Relaxed crystal structures

Mg2Au3TaO6 (C2/m), relaxed in r2SCAN:
{"group": "C2/m", "cell": {"a": 5.384, "b": 9.31, "c": 6.422, "beta": 106.25}, "sites": [["Ta", "2a", 0, 0, 0], ["Mg", "4g", 0, 0.3334, 0], ["Au", "2d", 0, 0.5, 0.5], ["Au", "4h", 0, 0.1662, 0.5], ["O", "4i", 0.3739, 0, 0.1651], ["O", "8j", 0.8959, 0.1601, 0.1651]]}

Au3Sc2GaO6 (C2/m), relaxed in r2SCAN:
{"group": "C2/m", "cell": {"a": 5.477, "b": 9.488, "c": 6.367, "beta": 106.69}, "sites": [["Ga", "2a", 0, 0, 0], ["Sc", "4g", 0, 0.3333, 0], ["Au", "2d", 0, 0.5, 0.5], ["Au", "4h", 0, 0.1622, 0.5], ["O", "4i", 0.3712, 0, 0.1629], ["O", "8j", 0.896, 0.1589, 0.163]]}

AgAu2ScGa2O6 (C2/m), relaxed in r2SCAN:
{"group": "C2/m", "cell": {"a": 5.331, "b": 9.182, "c": 6.423, "beta": 106.14}, "sites": [["Sc", "2a", 0, 0, 0], ["Ga", "4g", 0, 0.3357, 0], ["Ag", "2d", 0, 0.5, 0.5], ["Au", "4h", 0, 0.1724, 0.5], ["O", "4i", 0.3985, 0, 0.1563], ["O", "8j", 0.8824, 0.1765, 0.1659]]}

Na2AgAuO2 (Fmmm), relaxed in HSEsol:
{"group": "Fmmm", "cell": {"a": 13.489, "b": 12.88, "c": 4.618}, "sites": [["Au", "8g", 0.1548, 0, 0], ["Ag", "8h", 0, 0.1624, 0], ["O", "16o", 0.1529, 0.1553, 0], ["Na", "16o", 0.3279, 0.1654, 0]]}

Li2AgAuO2 (Fmmm), relaxed in HSEsol:
{"group": "Fmmm", "cell": {"a": 13.079, "b": 12.538, "c": 3.786}, "sites": [["Au", "8g", 0.1608, 0, 0], ["Ag", "8h", 0, 0.1611, 0], ["O", "16o", 0.1605, 0.1609, 0], ["Li", "16o", 0.3177, 0.1789, 0]]}

MgPtAu3ScO6 (P6322), relaxed in r2SCAN:
{"group": "P6_322", "cell": {"a": 5.439, "c": 12.264}, "sites": [["Sc", "2b", 0, 0, 0.25], ["Pt", "2c", "1/3", "2/3", 0.25], ["Mg", "2d", "1/3", "2/3", 0.75], ["Au", "6g", 0.343, 0, 0], ["O", "12i", 0.337, 0.9931, 0.1673]]}

NaPt2Au3O6 (C2/m), relaxed in HSEsol:
{"group": "C2/m", "cell": {"a": 5.389, "b": 9.357, "c": 6.345, "beta": 106.79}, "sites": [["Na", "2a", 0, 0, 0], ["Pt", "4g", 0, 0.3334, 0], ["Au", "2d", 0, 0.5, 0.5], ["Au", "4h", 0, 0.1789, 0.5], ["O", "4i", 0.4171, 0, 0.1674], ["O", "8j", 0.8774, 0.1795, 0.1673]]}

MgPtAu4Sc2O8 (C2/m), relaxed in r2SCAN:
{"group": "C2/m", "cell": {"a": 10.908, "b": 6.381, "c": 6.37, "beta": 106.35}, "sites": [["Pt", "2a", 0, 0, 0], ["Mg", "2b", 0, 0.5, 0], ["Sc", "4e", 0.25, 0.25, 0], ["Au", "4i", 0.2479, 0, 0.5074], ["Au", "4h", 0, 0.2404, 0.5], ["O", "4i", 0.1897, 0, 0.1701], ["O", "4i", 0.6928, 0, 0.1585], ["O", "8j", 0.4484, 0.2561, 0.1658]]}

AgAu2Sc2InO6 (C2/m), relaxed in r2SCAN:
{"group": "C2/m", "cell": {"a": 16.88, "b": 3.251, "c": 9.708, "beta": 140.46}, "sites": [["In", "2a", 0, 0, 0], ["Sc", "4i", 0.3279, 0, -0.0056], ["Ag", "2c", 0, 0, 0.5], ["Au", "4i", 0.3369, 0, 0.5012], ["O", "4i", 0.1897, 0, 0.1725], ["O", "4i", 0.8493, 0, 0.1574], ["O", "4i", 0.5162, 0, 0.1686]]}

AgAu2Sc2InO6 (C2/m), relaxed in HSEsol:
{"group": "C2/m", "cell": {"a": 16.768, "b": 3.229, "c": 9.63, "beta": 140.68}, "sites": [["In", "2a", 0, 0, 0], ["Sc", "4i", 0.3286, 0, -0.0043], ["Ag", "2c", 0, 0, 0.5], ["Au", "4i", 0.336, 0, 0.5004], ["O", "4i", 0.1893, 0, 0.1717], ["O", "4i", 0.8492, 0, 0.1576], ["O", "4i", 0.5172, 0, 0.1694]]}

AgAu3Sc2In2O8 (C2/m), relaxed in r2SCAN:
{"group": "C2/m", "cell": {"a": 12.514, "b": 3.267, "c": 11.315, "beta": 98.78}, "sites": [["Ag", "2a", 0, 0, 0], ["Au", "2c", 0, 0, 0.5], ["Au", "4i", 0.4994, 0, 0.7559], ["Sc", "4i", 0.2472, 0, 0.8801], ["In", "4i", 0.75, 0, 0.6281], ["O", "4i", 0.1716, 0, 0.0309], ["O", "4i", 0.6639, 0, 0.7819], ["O", "4i", 0.1652, 0, 0.5273], ["O", "4i", 0.6658, 0, 0.2713]]}

In2O3 (Ia-3), no spin, relaxed in r2SCAN:
{"group": "Ia-3", "cell": {"a": 10.158}, "sites": [["In", "8b", 0.25, 0.25, 0.25], ["In", "24d", 0.4661, 0, 0.25], ["O", "48e", 0.3901, 0.1546, 0.3821]]}

AgAu2Sc2InO6 (C2/m), relaxed in HSEsol:
{"group": "C2/m", "cell": {"a": 12.341, "b": 3.228, "c": 16.759, "beta": 98.74}, "sites": [["Au", "2a", 0, 0, 0], ["Au", "2d", 0, 0.5, 0.5], ["Au", "4i", 0.0005, 0, 0.6711], ["Ag", "4i", 0.5006, 0, 0.8335], ["Sc", "4i", 0.252, 0, 0.9172], ["Sc", "4i", 0.7488, 0, 0.7553], ["In", "4i", 0.2505, 0, 0.5859], ["O", "4i", 0.1649, 0, 0.0167], ["O", "4i", 0.6714, 0, 0.8558], ["O", "4i", 0.6703, 0, 0.1845], ["O", "4i", 0.165, 0, 0.6892], ["O", "4i", 0.1646, 0, 0.3469], ["O", "4i", 0.6652, 0, 0.5185]]}

AgAu2Sc2InO6 (C2/m), relaxed in r2SCAN:
{"group": "C2/m", "cell": {"a": 12.498, "b": 3.25, "c": 16.88, "beta": 98.73}, "sites": [["Au", "2a", 0, 0, 0], ["Au", "2d", 0, 0.5, 0.5], ["Au", "4i", 0.0002, 0, 0.6719], ["Ag", "4i", 0.5003, 0, 0.8339], ["Sc", "4i", 0.252, 0, 0.9173], ["Sc", "4i", 0.7482, 0, 0.7557], ["In", "4i", 0.2503, 0, 0.5861], ["O", "4i", 0.1649, 0, 0.0166], ["O", "4i", 0.6712, 0, 0.8561], ["O", "4i", 0.6706, 0, 0.1843], ["O", "4i", 0.1647, 0, 0.6895], ["O", "4i", 0.1651, 0, 0.3463], ["O", "4i", 0.6652, 0, 0.5184]]}

AgAu2Sc2InO6 (C2/m), relaxed in r2SCAN:
{"group": "C2/m", "cell": {"a": 5.633, "b": 9.745, "c": 6.465, "beta": 106.95}, "sites": [["In", "2a", 0, 0, 0], ["Sc", "4g", 0, 0.3357, 0], ["Ag", "2d", 0, 0.5, 0.5], ["Au", "4h", 0, 0.1709, 0.5], ["O", "4i", 0.39, 0, 0.1588], ["O", "8j", 0.8875, 0.1719, 0.1704]]}

AgAu2Sc2InO6 (C2/m), relaxed in r2SCAN:
{"group": "C2/m", "cell": {"a": 5.626, "b": 9.739, "c": 18.536, "beta": 89.92}, "sites": [["In", "2a", 0, 0, 0], ["In", "4g", 0, 0.3346, 0], ["Sc", "4i", 0.6667, 0, 0.335], ["Sc", "8j", 0.6668, 0.3361, 0.3351], ["Ag", "4i", 0.3321, 0, 0.1705], ["Au", "8j", 0.3338, 0.3317, 0.1702], ["Ag", "2c", 0, 0, 0.5], ["Au", "4h", 0, 0.3321, 0.5], ["O", "4i", 0.3295, 0, 0.0563], ["O", "8j", 0.3346, 0.3316, 0.0597], ["O", "4i", 0.3365, 0, 0.2838], ["O", "8j", 0.3324, 0.332, 0.2799], ["O", "4i", -0.0031, 0, 0.3866], ["O", "8j", 0.0014, 0.3319, 0.3902]]}
